Trigonal MgGa2 from first principles

MgGa2 was built from MgGe2 (R-3m; itself a constructed crystal) by replacing Ge by Ga.

How was it computed?
Structure relaxed by PBEsol in our DFT code. Relaxed separately: the hybrid HSE06 (our DFT code).

Computing times, on virtual CPUs of a shared AMD EPYC server
Method | k-points | One run
PBEsol (our DFT code) | 13×13×13 | 20 s on 1 CPU
r2SCAN (our DFT code) | 13×13×13 | 31 s on 1 CPU
TM (VASP) | 13×13×13 | not given
HSE06 (our DFT code) | 11×11×11 | 22 s on 8 CPUs
One run is the wall time to compute the 3-atom cell from scratch, at fixed geometry with those k-points, plus any analysis of its bands, orbitals and charges, which differs between methods.

A machine-learned potential finds that this structure, once disturbed, distorts and gains at least 87 meV per atom. The plasma energy is the unscreened one, from the bands' slopes on the Fermi surface, which was sampled on a fine grid of its own, and not on the k-mesh. It is not the plasmon's energy, which is shifted by transitions between bands. Among metals that have been measured, Drude fits to optical data mostly come within 10% of such values for simple and noble metals. They are up to about 40% lower for transition metals and their compounds, and lower still for strongly correlated ones. The mean over directions is a root mean square. The product ρλ of resistivity and mean free path follows from the Fermi surface alone, which was sampled on a fine grid of its own, and not on the k-mesh. It assumes one mean free path λ for all electrons, and gives neither ρ nor λ by itself. The smaller it is, the less resistivity a thin film's or wire's surfaces add. As a guide to real films it is rough: among metals that have been measured, fits to resistivity against thickness match it for some, and are larger for most, at times tenfold. The mean over directions is a harmonic one, and can be far from the value in any one direction: here the values in the basal plane and along c differ by a factor of up to 1.5. HSE06 tends to make a metal's bands too wide and its moments too large, so a GGA is often nearer to measurement.

Where are the atoms?
The crystal is trigonal (R-3m). Its primitive cell in extended XYZ format, in Å:
3
Lattice="-4.0042 0 0 2.0021 -3.4677 0 2.0021 1.1559 4.5228" pbc="T T T"
Mg 0 0 0
Ga 0 0 2.813
Ga 0 -2.312 1.71

What does the calculation predict?
Property | PBEsol | HSE06
Formation energy (eV/atom) | 0.016 | 0.037
Volume per atom (Å³) | 20.93 | 21.62
Drude plasma energy (mean over directions), in eV | 7.47 | n/a
Resistivity times mean free path, ρλ (mean over directions), in 10⁻¹⁶ Ω m² | 8.9 | n/a

It has no band gap in PBEsol, and the states at the Fermi level are mainly Ga p. It has none in HSE06 either.

What is known of its stability?
At 0 K, PBEsol finds it unstable against strain.